Relaxed structures: RuSc on amorphous HfO2

The learned potential PET-MAD made the oxide and the electrode by melting and quenching. DFT then relaxed the atoms toward forces of 0.1 eV/Å.

A periodic stack of oxide and electrode (Hf42O84Ru32Sc31), relaxed in r2SCAN:
189
Lattice="10.5 0 0 0 10.5 0 0 0 24.8808" pbc="T T T"
O 8.778 2.917 0.03
Hf 3.93 5.711 0.153
Hf 5.45 0.123 0.291
O 7.083 9.208 0.843
O 1.147 2.161 0.894
Hf 6.951 7.05 0.949
O 0.376 7.705 1.15
O 0.601 4.628 1.467
O 9.152 0.643 1.646
O 3.541 4.08 1.626
O 5.446 5.869 1.573
O 2.857 6.568 1.663
O 4.655 9.432 1.668
O 1.991 10.192 1.776
O 6.12 1.133 1.988
O 8.553 6.498 2
Hf 0.103 9.547 2.035
Hf 1.941 3.24 2.408
Hf 0.952 6.291 2.537
Hf 6.789 9.701 2.893
O 6.563 7.712 2.981
Hf 4.2 5.468 3.144
Hf 9.114 1.895 3.224
O 8.858 9.008 3.197
Hf 3.34 9.279 3.151
O 2.989 1.849 3.489
Hf 4.993 1.89 3.502
O 5.54 3.807 3.487
O 1.302 8.238 3.476
O 2.239 5.024 3.709
O 0.372 2.906 3.813
Hf 8.425 7.093 3.891
O 10.413 0.423 3.968
O 4.028 7.512 3.973
O 5.063 10.322 4.036
O 7.773 0.72 4.144
O 8.223 3.46 4.094
O 10.093 5.809 4.059
O 2.474 10.084 4.892
O 7.134 6.09 5.132
Hf 1.468 1.4 5.25
O 4.684 5.323 5.2
O 7.114 8.892 5.229
Hf 6.582 4.124 5.348
Hf 9.014 9.927 5.306
Hf 9.946 4.182 5.356
O 9.762 8.05 5.403
O 5.595 2.079 5.462
Hf 5.463 7.402 5.479
Hf 1.233 8.546 5.508
O 2.57 3.051 5.892
Hf 6.079 0.13 6.29
O 10.407 2.354 6.265
Hf 2.882 5.163 6.336
O 2.122 7.097 6.441
O 0.358 10.201 6.377
O 8.318 4.042 6.516
O 4.718 9.034 6.454
O 0.72 4.965 6.73
O 8.117 0.324 6.897
Sc 4.109 2.473 7.204
Ru 4.05 7.283 7.743
Sc 8.358 2.368 7.781
Sc 1.073 3.175 7.913
Sc 3.691 9.876 8.051
Sc 1.095 6.666 8.398
Sc 0.59 0.047 8.46
Ru 5.613 0.916 8.742
Sc 6.241 6.062 8.664
Ru 3.567 4.555 8.814
Ru 5.811 3.452 9.021
Sc 7.867 10.081 8.982
Ru 2.693 1.611 9.333
Ru 10.006 1.991 9.802
Ru 5.654 8.396 9.785
Ru 2.13 8.905 9.936
Ru 8.325 7.638 10.01
Sc 9.046 4.886 10.124
Ru 7.422 1.978 10.45
Sc 3.62 6.757 10.408
Ru 10.106 9.269 10.643
Sc 1.771 3.911 10.809
Ru 0.482 6.63 10.769
Sc 4.318 10.479 10.961
Ru 6.535 4.39 11.178
Ru 4.318 2.755 11.375
Sc 1.32 0.911 11.533
Ru 6.632 6.736 11.572
Ru 9.22 3.281 11.996
Sc 7.246 9.751 11.957
Ru 9.309 0.609 12.098
Ru 9.004 7.569 12.457
Ru 4.736 7.932 12.549
Sc 1.713 8.389 12.486
Sc 4.459 4.957 12.974
Sc 6.682 2.284 13.129
Sc 0.246 5.537 13.082
Ru 5.063 0.205 13.446
Sc 7.783 5.138 13.522
Sc 3.225 2.193 13.819
Ru 9.5 9.224 14.146
Ru 1.235 10.364 14.187
Sc 9.874 2.349 14.264
Sc 6.541 8.323 14.41
Ru 3.443 7.119 14.588
Ru 7.851 0.353 14.839
Ru 2.041 4.979 14.798
Ru 3.434 9.509 14.827
Ru 8.694 6.755 15.264
Ru 5.762 6.042 15.35
Ru 7.481 3.537 15.473
Sc 1.004 7.979 15.632
Ru 4.774 3.72 15.655
Sc 5.497 1.083 15.774
Ru 2.013 2.811 16.175
Sc 10.155 4.889 16.237
Ru 0.412 0.858 16.352
Sc 8.515 8.813 16.829
Sc 3.087 5.433 16.875
Sc 4.71 7.969 17.064
Sc 2.732 0.177 17.247
Sc 8.515 1.882 17.164
Sc 6.962 5.605 17.412
O 4.785 0.898 17.801
Hf 4.293 2.901 18.034
O 0.103 4.949 18.306
O 8.421 10.297 18.383
O 7.874 7.414 18.469
Hf 1.245 3.228 18.624
O 5.518 8.967 18.7
Hf 10.398 0.074 18.797
O 7.135 2.141 18.799
O 2.97 4.571 18.76
O 5.409 6.387 18.782
Hf 6.471 0.217 18.907
O 1.98 10.035 19.238
O 10.106 2.081 19.321
Hf 9.467 6.311 19.272
O 2.843 1.986 19.356
O 7.989 4.885 19.352
O 10.25 8.36 19.611
O 5.248 3.842 19.715
Hf 6.489 7.712 19.974
Hf 4.124 5.522 20.155
Hf 1.727 8.222 20.233
Hf 7.064 3.456 20.346
Hf 3.276 0.543 20.641
O 5.263 0.716 20.567
O 2.357 6.397 20.747
O 7.259 9.623 20.702
O 1.147 3.435 20.864
O 10.304 0.164 20.997
O 10.322 5.896 21.079
O 8.17 7.183 21.128
O 3.302 9.079 21.221
Hf 10.175 2.144 21.444
O 5.087 7.06 21.365
O 8.128 2.018 21.476
Hf 9.283 8.937 21.64
O 3.559 4.377 21.782
O 0.791 8.424 22.034
O 7.369 4.579 22.084
Hf 1.495 5.025 22.05
Hf 6.662 0.582 22.18
O 5.737 2.517 22.346
O 2.739 1.28 22.413
O 9.89 3.919 22.668
Hf 8.915 5.892 22.676
Hf 4.122 8.145 22.916
O 8.417 10.249 22.943
Hf 3.871 2.908 23.112
O 5.361 9.829 23.221
O 9.313 7.798 23.384
O 0.184 1.606 23.492
O 2.724 6.674 23.542
Hf 7 3.645 23.829
O 2.13 3.844 23.797
O 0.319 5.803 23.781
Hf 0.852 7.841 24.024
O 2.565 9.211 23.996
O 6.932 1.347 24.213
O 5.091 4.103 24.298
O 5.21 7.186 24.336
O 7.68 5.533 24.402
Hf 1.919 0.565 24.506
Hf 9.008 0.861 24.527
Hf 0.202 3.683 24.575
O 3.839 1.342 24.762
O 0.105 9.909 24.821

A periodic stack of oxide and electrode (Hf42O84Ru32Sc31), relaxed in r2SCAN:
189
Lattice="10.5 0 0 0 10.5 0 0 0 25.0351" pbc="T T T"
Hf 3.03 0.223 0.026
Hf 7.861 6.938 0.011
O 1.084 0.997 0.23
O 6.697 9 0.152
Hf 5.464 3.058 0.346
Hf 7.845 0.148 0.398
O 9.433 8.281 0.44
O 7.329 2.063 0.689
O 4.642 1.242 0.794
O 3.923 9.021 0.811
O 1.142 5.839 0.925
Hf 2.61 7.416 0.968
O 9.477 0.086 1.614
O 3.828 3.488 1.577
O 9.838 3.225 1.816
O 4.347 6.776 1.772
O 7.064 7.026 1.843
Hf 5.532 8.602 1.983
O 6.162 3.947 2.053
O 2.506 0.635 2.212
Hf 0.533 1.419 2.158
O 6.861 10.187 2.226
O 1.619 8.538 2.289
Hf 7.962 3.072 2.545
Hf 10.112 8.726 2.528
Hf 0.392 4.907 2.668
O 9.69 6.62 2.681
Hf 4.328 5.034 2.783
Hf 3.976 1.851 2.985
O 1.443 3.014 3.16
O 2.288 5.625 3.223
O 4.29 9.633 3.406
O 0.466 0.04 3.667
O 8.46 4.602 3.746
Hf 7.775 6.612 3.71
O 8.222 1.608 3.778
O 8.662 8.626 3.93
O 6.264 8.183 4.009
Hf 2.35 9.65 3.999
O 5.785 5.641 4.081
O 5.546 1.382 4.183
O 3.956 3.625 4.225
Hf 7.225 10.438 4.176
O 3.271 7.618 4.636
O 0.702 8.178 4.563
O 2.85 1.368 4.75
O 0.424 4.988 4.804
Hf 1.872 3.25 5.179
O 10.312 2.704 5.347
Hf 1.766 6.47 5.254
Hf 4.891 8.32 5.466
O 8.585 6.532 5.683
Hf 5.135 4.741 5.822
O 8.609 10.17 5.824
O 6.018 10.046 5.852
Hf 9.152 4.296 6
Hf 9.714 8.328 6.005
O 3.331 9.742 6.022
Hf 4.533 0.975 6.127
O 2.867 4.912 6.084
O 7.082 4.223 6.176
Hf 10.041 1.036 6.408
O 5.46 6.715 6.545
O 4.662 2.918 6.693
O 0.649 7.011 6.827
O 0.495 9.788 6.986
Sc 7.423 6.34 7.47
Sc 7.297 10.223 7.516
Sc 6.527 3.136 8.001
Sc 2.579 9.845 8.034
Sc 3.254 3.876 8.093
Ru 0.761 2.739 8.248
Ru 8.854 1.727 8.581
Ru 4.848 5.661 8.555
Sc 0.13 6.593 8.744
Ru 9.201 4.284 8.814
Ru 5.033 0.959 8.914
Sc 10.122 9.85 8.929
Ru 8.205 8.093 9.101
Ru 2.899 7.521 9.346
Sc 5.325 8.227 9.273
Ru 2.296 1.72 9.675
Sc 6.794 5.243 10.242
Ru 4.667 3.163 10.38
Sc 7.22 10.405 10.405
Ru 7.489 2.645 10.55
Ru 1.533 9.64 10.574
Sc 0.929 4.271 10.709
Ru 9.194 6.198 11.1
Sc 4.031 10.374 11.051
Sc 10.416 1.462 11.207
Sc 3.787 5.625 11.162
Ru 1.28 7.029 11.371
Ru 6.608 7.509 11.487
Ru 3.706 8.067 11.784
Sc 9.557 8.575 11.819
Ru 8.926 3.912 11.936
Ru 5.72 1.526 12.05
Sc 2.831 2.278 12.319
Sc 5.924 3.943 13.008
Sc 6.477 9.231 13.206
Sc 1.573 9.7 13.168
Ru 0.239 5.573 13.284
Ru 0.638 3.143 13.502
Sc 8.061 1.532 13.566
Sc 8.013 6.5 13.614
Ru 4.931 6.738 13.616
Ru 2.203 7.115 13.701
Ru 4.92 0.857 14.188
Ru 8.258 3.968 14.329
Sc 2.963 4.674 14.402
Ru 9.208 9.617 14.424
Ru 4.04 9.13 14.484
Ru 0.29 0.99 14.622
Ru 6.008 5.155 15.362
Sc 2.695 1.322 15.549
Ru 6.012 7.895 15.687
Ru 1.826 9.219 15.737
Ru 8.433 7.869 15.841
Ru 3.583 6.705 15.929
Sc 0.629 6.843 15.873
Sc 10.008 3.148 16.114
Sc 6.873 10.283 16.082
Sc 5.738 2.909 16.189
Ru 8.553 5.482 16.367
Sc 10.389 10.383 17.083
Sc 3.811 8.77 17.44
Sc 3.234 4.839 17.641
Sc 6.139 6.451 17.771
O 9.706 1.961 17.872
O 7.523 10.455 18.046
O 5.839 2.518 18.48
Hf 3.959 1.679 18.643
O 2.143 2.412 18.553
Hf 7.864 1.817 18.825
Hf 8.915 5.372 18.78
O 4.534 10.297 18.814
O 4.992 5.146 19.004
O 4.934 7.843 19.14
O 0.567 0.014 19.195
O 2.402 5.479 19.445
O 7.529 6.856 19.367
Hf 6.273 9.473 19.392
O 7.72 3.866 19.507
Hf 0.466 2.166 19.602
O 0.045 4.22 19.558
O 10.132 7.11 19.828
Hf 3.953 6.517 20.241
Hf 5.827 3.767 20.298
O 6.772 0.742 20.373
O 9.143 1.581 20.428
Hf 0.546 8.966 20.377
O 4.189 2.453 20.58
Hf 0.837 5.686 20.729
O 2.201 7.668 20.753
Hf 8.236 7.235 21.218
O 6.627 8.67 21.269
O 9.343 9.028 21.391
O 1.259 2.249 21.494
O 4.367 4.796 21.452
O 9.329 5.453 21.648
O 6.766 5.659 21.896
O 6.805 2.949 22.002
Hf 7.895 1.238 22.052
O 4.426 7.337 22.099
Hf 3.071 3.097 22.199
O 1.857 4.817 22.222
O 1.181 9.665 22.195
O 0.602 7.1 22.77
Hf 2.619 8.172 22.809
O 9.169 2.645 22.944
Hf 8.134 4.376 22.908
Hf 5.06 5.582 23.238
Hf 5.891 8.889 23.2
O 8.244 7.868 23.253
O 6.796 0.239 23.419
O 2.739 1.509 23.431
Hf 0.535 1.725 23.428
O 4.004 9.599 23.354
Hf 10.127 8.827 23.525
O 9.404 0.243 23.703
O 4.26 3.742 23.81
Hf 0.831 5.405 24.041
O 2.945 6.504 24.107
O 0.885 3.476 24.184
O 5.937 7.076 24.194
O 6.639 4.618 24.361
O 9.22 5.473 24.385
O 1.646 8.814 24.575

A periodic stack of oxide and electrode (Hf42O84Ru32Sc31), relaxed in r2SCAN:
189
Lattice="10.5 0 0 0 10.5 0 0 0 24.268" pbc="T T T"
Hf 8.59 6.925 0.061
O 6.436 1.133 0.153
O 1.229 1.009 0.277
Hf 1.163 4.965 0.568
Hf 6.152 9.662 0.591
O 10.239 6.587 1.09
O 7.311 8.032 1.06
O 8.238 2.385 1.271
O 7.657 5.498 1.278
O 4.727 5.758 1.264
O 2.263 6.709 1.283
O 10.298 3.784 1.446
O 4.662 2.908 1.486
O 4.834 8.243 1.49
O 4.496 0.225 1.643
Hf 10.16 1.184 1.58
O 2.241 9.538 1.645
O 9.909 9.623 1.679
Hf 0.791 8.15 1.977
Hf 6.269 1.711 2.143
O 2.388 4.308 2.112
Hf 6.167 6.732 2.293
Hf 8.571 4.151 2.398
O 7.092 10.374 2.451
O 1.366 1.741 2.704
Hf 3.168 2.69 3.088
Hf 3.129 5.989 3.147
Hf 3.782 9.289 3.058
O 7.41 2.836 3.5
O 2.18 7.952 3.529
Hf 8.627 9.477 3.532
O 9.711 0.811 3.557
O 7.499 7.748 3.62
O 6.72 5.297 3.703
O 10.142 7.964 3.706
O 4.637 7.237 3.764
O 5.021 1.992 3.865
O 4.124 4.403 4.094
O 9.393 4.868 4.108
O 3.013 0.368 4.205
Hf 1.024 1.037 4.635
O 5.177 9.6 4.591
Hf 5.993 3.637 4.78
O 1.961 5.818 4.85
Hf 8.129 6.361 4.901
O 2.293 2.754 4.984
Hf 1.005 7.669 5.329
O 0.878 9.733 5.514
O 8.37 9.708 5.481
Hf 4.654 0.707 5.656
Hf 9.55 3.706 5.889
O 6.465 1.712 5.979
O 10.151 1.784 6.033
O 7.514 4.574 6.012
Hf 4.92 8.114 5.995
Hf 2.895 4.444 6.171
O 9.715 6.819 6.214
O 2.788 8.132 6.229
O 6.787 7.157 6.256
O 4.898 3.647 6.542
O 4.312 6.177 6.559
Hf 8.206 0.83 6.718
O 0.766 4.207 6.77
Sc 2.021 9.833 7.337
Sc 6.038 5.455 7.415
Sc 8.249 8.183 7.462
Ru 4.652 9.982 8.01
Sc 0.52 2.441 8.106
Sc 5.539 2.377 8.136
Ru 8.288 3.656 8.132
Sc 0.03 5.755 8.091
Sc 3.209 7.066 8.202
Ru 6.918 10.114 8.713
Ru 2.903 4.457 8.892
Ru 9.587 9.714 8.885
Ru 2.979 1.46 9.001
Ru 1.065 8.353 9.258
Ru 8.427 1.56 9.437
Ru 7.613 5.818 9.595
Ru 4.902 5.313 9.877
Ru 3.051 9.538 10.055
Ru 9.241 7.326 10.27
Sc 6.124 8.099 10.327
Ru 6.762 3.569 10.361
Ru 1.375 5.99 10.351
Ru 1.454 3.239 10.485
Sc 0.31 0.623 10.584
Sc 9.468 4.139 10.67
Sc 5.61 0.702 10.822
Ru 4.292 2.95 10.811
Ru 3.561 7.078 10.929
Ru 8.301 9.631 11.061
Ru 2.694 1.091 11.556
Ru 8.356 1.83 11.899
Sc 0.793 8.402 11.891
Sc 2.817 4.436 12.344
Sc 6.006 5.529 12.298
Ru 4.089 9.431 12.402
Ru 0.153 5.776 12.572
Ru 6.366 2.877 12.868
Sc 0.42 2.485 12.97
Sc 8.6 7.796 13.211
Ru 9.855 10.322 13.24
Ru 5.787 7.935 13.438
Sc 3.221 7.091 13.509
Sc 6.987 0.024 13.565
Sc 4.224 1.759 13.594
Sc 8.713 4.379 13.912
Sc 1.995 10.125 14.067
Ru 4.629 4.858 14.357
Ru 0.65 7.624 14.537
Ru 8.566 1.882 14.705
Ru 0.734 4.806 14.861
Ru 0.799 1.613 15.154
Sc 6.318 3.284 15.531
Sc 4.673 9.225 15.585
Sc 2.781 3.572 15.713
Ru 7.264 8.936 15.677
Sc 9.8 9.826 15.835
Sc 5.968 6.596 16.012
Sc 2.568 6.491 16.282
Ru 4.318 1.251 16.441
Sc 9.829 6.466 16.543
Sc 9.811 3.097 16.71
Sc 6.953 0.675 16.755
Sc 1.934 0.88 17.19
O 4.29 7.06 17.32
O 3.098 4.38 17.682
O 7.091 6.563 17.802
O 1.257 6.639 17.883
O 6.593 3.462 17.973
O 9.527 4.845 18.054
O 0.95 2.75 18.192
Hf 4.602 3.079 18.158
O 9.433 7.951 18.297
O 0.4 10.376 18.308
Hf 7.465 8.513 18.446
Hf 1.227 4.744 18.597
Hf 0.827 8.444 18.664
O 6.708 0.144 18.767
Hf 7.683 5.005 18.877
Hf 4.494 10.37 18.863
O 9.011 1.944 19.053
Hf 4.18 6.823 19.34
O 2.857 8.655 19.3
O 2.598 0.858 19.494
O 5.529 8.435 19.457
Hf 0.375 1.43 19.615
O 5.029 1.873 19.802
Hf 7.227 1.834 19.906
O 2.729 5.498 19.999
O 5.659 5.651 20.027
O 8.191 6.213 20.446
O 0.346 4.99 20.462
O 7.346 3.726 20.574
O 7.744 9.015 20.64
O 0.681 8.054 20.704
O 1.501 2.6 21.11
O 4.43 10.183 21.064
O 10.253 0.514 21.3
Hf 3.491 1.608 21.295
O 3.947 7.559 21.448
Hf 2.459 8.887 21.436
Hf 9.925 6.466 21.504
Hf 5.774 8.702 21.637
O 7.54 1.168 21.726
O 3.887 3.548 21.709
Hf 2.064 4.596 21.74
Hf 6.714 5.29 21.795
Hf 8.784 9.846 22.139
O 2.163 0.236 22.257
Hf 0.495 1.807 22.842
O 9.542 3.111 22.839
O 8.471 5.638 22.83
O 5.918 6.887 22.831
O 0.775 5.774 22.884
O 9.502 8.088 22.867
O 7.086 9.39 23.083
O 6.256 3.78 23.219
O 3.331 5.378 23.35
O 3.92 1.614 23.375
Hf 7.823 2.307 23.427
O 2.329 8.43 23.445
O 4.643 9.231 23.483
O 1.804 3.423 23.591
O 9.3 0.73 23.766
Hf 4.298 3.558 23.857
Hf 3.95 7.161 24.054
Hf 2.977 10.419 24.239

A periodic stack of oxide and electrode (Hf42O84Ru32Sc31), relaxed in r2SCAN:
189
Lattice="10.5 0 0 0 10.5 0 0 0 24.655" pbc="T T T"
O 7.694 3.346 0.028
O 10.345 0.151 0.166
O 5.485 0.541 0.173
Hf 3.987 1.976 0.173
Hf 3.769 7.386 0.184
O 2.02 1.467 0.601
Hf 7.928 7.515 0.568
O 9.98 2.617 0.824
O 4.779 5.833 0.961
O 7.929 10.325 0.974
O 9.763 6.447 1.098
O 2.026 6.58 1.125
O 3.607 9.274 1.096
O 5.127 3.309 1.283
Hf 9.39 4.511 1.277
Hf 8.039 1.863 1.46
O 7.349 5.622 1.547
O 6.039 8.041 1.464
O 1.265 9.363 1.845
Hf 5.728 10.062 1.864
Hf 9.806 9.721 2.076
O 3.975 1.172 2.237
O 0.597 4.378 2.487
O 8.46 8.268 2.478
O 6.503 1.371 2.735
O 8.341 3.468 2.672
O 9.357 0.995 2.834
Hf 5.806 6.203 2.767
Hf 2.178 5.673 2.944
Hf 2.792 10.115 2.978
O 3.101 3.88 3.171
Hf 4.92 2.74 3.257
O 3.908 6.684 3.426
O 4.723 9.551 3.54
O 1.597 0.987 3.878
Hf 1.249 2.917 3.889
O 6.096 4.411 3.865
O 9.984 9.396 4.213
O 8.879 6 4.282
O 6.31 7.432 4.295
Hf 8.204 8.23 4.509
Hf 8.095 4.082 4.598
O 2.565 8.909 4.643
O 9.938 2.894 4.711
O 1.284 5.819 4.751
Hf 9.238 0.887 4.874
Hf 4.44 8.086 5.047
O 7.609 10.138 4.975
O 4.685 1.774 5.057
O 7.651 2.207 5.603
O 2.232 3.261 5.579
Hf 6.152 0.799 6.03
Hf 10.002 6.148 6.025
Hf 1.342 9.488 6.151
O 5.471 9.294 6.265
O 10.37 0.381 6.422
O 3.892 6.584 6.355
O 8.683 7.688 6.369
O 8.567 4.681 6.459
Hf 2.46 5.025 6.541
Sc 3.314 1.976 6.782
O 0.79 7.707 6.828
O 0.578 4.967 7.212
Sc 7.935 3.22 7.78
Sc 5.11 9.521 8.247
Sc 4.551 6.404 8.312
Sc 8.38 8.286 8.327
Sc 0.168 0.706 8.444
Ru 5.36 1.711 8.437
Ru 2.707 10.356 8.355
Ru 3.364 4.106 8.72
Sc 1.126 7.873 8.9
Ru 5.83 4.157 8.971
Sc 0.552 4.383 9.103
Ru 7.484 0.376 9.227
Ru 6.847 6.137 9.927
Ru 9.099 1.916 10.035
Sc 3.067 1.97 10.23
Ru 8.534 4.34 10.23
Ru 9.445 6.682 10.184
Ru 2.159 6.011 10.332
Ru 6.803 8.703 10.301
Ru 9.777 9.574 10.414
Ru 1.693 10.04 10.605
Ru 4.932 0.151 10.685
Sc 6.434 2.623 10.937
Sc 3.797 8.064 10.89
Sc 4.22 4.881 11.311
Sc 0.51 1.379 12.126
Ru 5.905 6.763 12.084
Sc 7.957 0.308 12.182
Sc 10.365 4.999 12.182
Sc 0.955 7.945 12.223
Sc 8.417 7.74 12.397
Ru 8.845 2.86 12.469
Ru 7.247 4.831 12.675
Ru 5.765 9.272 12.675
Ru 2.907 9.849 12.701
Ru 2.708 3.106 12.914
Sc 4.719 1.281 13.147
Ru 10.172 9.815 13.689
Sc 2.237 5.492 13.977
Sc 5.107 4.287 14.167
Sc 4.425 7.645 14.17
Ru 6.92 2.476 14.304
Ru 0.46 3.506 14.311
Ru 10.087 6.538 14.261
Ru 8.682 4.446 14.727
Ru 1.951 8.142 14.713
Sc 2.037 0.878 14.847
Ru 6.967 6.474 14.771
Sc 7.102 9.391 14.804
Sc 9.269 1.434 14.98
Ru 4.306 9.976 15.121
Ru 3.934 5.976 15.975
Sc 10.278 8.498 15.969
Sc 5.279 1.398 16.287
Ru 1.215 5.881 16.458
Sc 2.897 3.663 16.694
Sc 6.688 4.506 16.728
Ru 8.76 6.376 16.716
O 9.543 1.6 17.02
Sc 9.967 3.836 17.029
Sc 2.734 8.668 17.078
Sc 6.091 7.525 17.232
Ru 2.922 1.034 17.346
O 0.751 8.993 17.83
Hf 0.585 0.583 18.118
O 6.117 1.665 18.215
O 8.09 3.756 18.301
O 4.283 7.899 18.252
Hf 8.093 1.751 18.498
O 6.068 5.782 18.614
Hf 0.523 6.897 18.601
O 3.687 3.89 18.69
O 6.601 9.002 18.731
O 9.05 7.541 18.752
Hf 3.915 5.927 18.987
O 9.109 0.012 19.109
Hf 8.081 5.66 19.131
O 3.735 0.149 19.184
O 10.388 2.388 19.249
Hf 4.522 2.079 19.455
O 2.194 7.15 19.643
Hf 1.57 3.559 19.663
O 10.31 5.229 19.85
Hf 4.835 9.051 19.865
Hf 8.148 8.884 20.019
O 1.109 0.304 20.13
O 7.991 1.801 20.523
O 4.673 6.981 20.736
O 2.925 2.448 20.827
O 5.469 3.302 20.846
O 2.768 5.06 20.768
O 7.864 6.927 20.871
Hf 9.983 1.186 21.029
O 4.916 0.61 21.206
O 3.2 9.012 21.259
O 6.37 9.003 21.267
Hf 2.725 0.439 21.373
O 0.507 3.196 21.628
O 9.21 9.794 21.601
O 8.139 4.279 21.715
Hf 2.582 7.123 21.683
Hf 9.981 4.891 21.85
Hf 6.99 2.674 22.061
O 0.552 6.646 22.176
Hf 3.841 4.114 22.258
Hf 6.376 7.067 22.268
O 1.148 0.666 22.688
O 5.476 5.277 22.749
O 7.102 0.797 22.919
O 9.364 1.713 22.93
Hf 5.495 10.103 22.934
O 3.073 5.918 23.261
O 4.815 8.097 23.297
O 3.52 0.307 23.375
O 5.271 2.933 23.417
Hf 8.768 10.175 23.533
O 2.671 3.167 23.596
O 7.216 8.737 23.605
O 2.038 8.219 23.688
O 7.472 6.168 23.784
Hf 0.638 2.413 23.882
O 10.476 4.692 23.934
Hf 0.593 6.77 24.268
O 9.671 8.329 24.295
Hf 1.803 10.088 24.521
Hf 6.151 4.63 24.594

A periodic stack of oxide and electrode (Hf42O84Ru32Sc31), relaxed in r2SCAN:
189
Lattice="10.5 0 0 0 10.5 0 0 0 25.058" pbc="T T T"
Hf 4.567 10.208 0.072
Hf 6.097 3.943 0.152
Hf 1.336 1.385 0.404
Hf 0.159 8.514 0.537
O 8.053 5.197 0.76
Hf 8.025 1.12 0.877
O 9.88 2.092 0.97
O 6.091 2.093 1.17
O 1.508 10.023 1.206
O 0.342 4.611 1.287
O 1.761 7.568 1.415
O 9.356 9.898 1.385
O 2.702 5.268 1.839
O 7.165 7.367 1.884
O 4.294 9.392 2.009
O 6.946 10.198 1.978
O 5.906 4.635 2.137
O 9.92 7.39 2.131
O 1.691 2.262 2.194
Hf 10.272 3.162 2.741
Hf 1.054 6.01 2.721
Hf 2.474 9.045 2.688
Hf 7.683 5.525 2.821
Hf 8.42 8.701 2.79
O 8.062 2.912 2.879
O 4.316 1.388 3.017
Hf 5.779 2.861 3.123
O 9.599 5.024 3.423
Hf 5.548 10.245 3.551
O 1.985 0.117 3.938
Hf 2.707 2.315 3.95
O 1.37 3.926 4.036
O 1.806 7.567 3.959
O 9.925 1.645 4.052
O 6.514 1.382 4.328
O 8.165 6.965 4.283
O 7.284 9.393 4.368
O 9.996 9.138 4.528
O 4.382 3.408 4.577
O 7.202 4.534 4.667
O 4.517 9.222 4.904
Hf 8.131 2.388 5.045
Hf 0.445 0.393 5.191
O 0.42 5.846 5.544
Hf 8.849 5.607 5.629
Hf 0.858 7.782 5.718
O 1.756 1.961 5.821
O 9.513 3.642 5.872
Hf 8.311 9.212 6.021
O 8.963 0.656 6.265
Hf 1.001 3.989 6.381
O 6.8 2.884 6.497
Hf 5.151 4.253 6.496
O 2.611 7.705 6.631
O 3.017 4.272 6.708
O 9.309 7.507 6.653
Hf 4.644 8.202 6.688
O 5.301 6.281 6.793
O 0.747 9.645 6.814
O 6.698 8.875 7.089
Sc 2.991 2.079 7.725
Sc 10.422 0.497 8.403
Sc 7.426 2.632 8.356
Sc 1.941 8.568 8.481
Sc 2.853 5.077 8.714
Sc 9.268 7.111 8.732
Ru 10.379 4.797 9.025
Sc 5.788 6.301 8.956
Sc 6.723 9.494 9.114
Ru 4.932 1.053 9.204
Ru 1.18 2.67 9.22
Ru 5.218 3.715 9.165
Ru 4.299 8.802 9.351
Ru 7.877 4.892 9.849
Ru 2.51 0.289 9.883
Ru 10.402 9.107 10.137
Ru 1.225 6.441 10.23
Ru 8.703 0.409 10.354
Ru 9.251 2.802 10.358
Ru 6.588 2.008 10.888
Sc 3.563 2.656 10.878
Ru 7.709 7.241 10.961
Ru 3.72 5.994 11.177
Ru 4.842 10.406 11.417
Ru 5.511 7.93 11.517
Sc 0.6 0.777 11.625
Sc 2.601 8.679 11.571
Sc 0.859 4.097 11.733
Sc 6.116 4.624 11.921
Sc 10.189 7.507 12.087
Ru 8.974 5.141 12.191
Sc 7.331 9.986 12.316
Ru 2.998 0.891 12.871
Ru 5.598 1.903 13.117
Sc 8.543 2.453 13.057
Ru 1.827 6.211 13.093
Sc 4.286 6.609 13.76
Sc 7.557 7.047 13.772
Sc 3.214 3.771 13.971
Sc 4.91 9.582 14.14
Ru 0.265 4.247 14.348
Ru 8.023 4.505 14.501
Sc 9.456 10.075 14.508
Ru 10.109 6.593 14.576
Ru 5.688 3.941 14.691
Sc 1.779 8.865 14.686
Sc 1.379 1.582 14.785
Ru 7 0.708 14.875
Ru 4.232 1.343 15.359
Ru 9.42 2.257 15.721
Ru 7.307 8.588 15.757
Ru 3.901 8.133 15.944
Sc 1.929 6.169 16.298
Ru 9.615 8.106 16.305
Sc 5.966 6.154 16.421
Sc 6.92 2.513 16.637
Ru 0.506 10.411 16.604
Ru 1.321 3.616 16.651
Sc 9.312 5.06 16.716
Sc 3.967 3.133 17.14
Sc 5.71 9.564 17.343
Sc 8.505 0.033 17.437
Hf 2.905 0.098 17.375
O 7.446 5.635 17.785
O 1.427 6.634 18.339
Sc 10.171 2.205 18.484
O 3.231 1.763 18.566
O 5.888 3.13 18.551
Hf 0.703 8.502 18.681
O 10.179 0.107 18.826
Hf 7.729 7.526 18.789
O 5.63 7.739 18.799
O 8.098 1.957 18.925
O 9.585 4.342 18.885
Hf 1.126 4.757 18.963
O 2.662 9.162 18.98
O 7.571 9.685 19.142
O 4.966 10.355 19.215
Hf 7.619 4.155 19.253
Hf 6.252 1.299 19.724
O 9.473 7.974 19.672
O 2.984 4.607 19.911
Hf 4.338 8.618 20.014
Hf 3.066 2.576 20.314
O 0.987 2.801 20.274
O 7.403 5.959 20.321
Hf 9.202 10.038 20.577
O 0.694 9.392 20.951
O 4.891 2.138 21.075
O 7.455 3.515 21.159
O 7.258 0.557 21.411
O 0.771 6.07 21.397
O 9.642 1.248 21.617
O 3.034 7.867 21.582
Hf 2.702 5.653 21.706
O 4.809 6 21.673
O 5.265 9.061 21.756
O 2.612 1.084 21.858
Hf 6.69 5.342 22.121
O 8.732 8.793 22.095
O 2.737 3.613 22.298
Hf 0.781 2.245 22.353
Hf 1.906 9.608 22.473
Hf 7.987 2.173 22.667
Hf 10.005 7.039 22.704
O 6.743 7.385 22.802
Hf 6.963 9.528 22.85
O 9.66 3.326 22.875
O 6.012 3.422 23.13
Hf 4.254 2.282 23.174
Hf 4.621 7.506 23.178
O 8.446 5.621 23.269
O 0.826 0.573 23.619
O 5.467 0.671 23.586
O 0.798 8.354 23.586
O 3.086 6.141 23.689
O 8.004 0.448 24.048
O 3.45 9.089 23.951
O 0.41 5.778 24.11
O 5.752 5.806 24.333
O 1.21 3.154 24.353
O 9.025 7.856 24.53
O 7.898 2.945 24.646
O 5.955 8.709 24.605
Hf 9.627 4.311 24.659
O 3.275 1.228 24.795
O 4.062 3.68 24.8
Hf 7.316 6.986 24.909
Hf 2.33 4.827 25.043
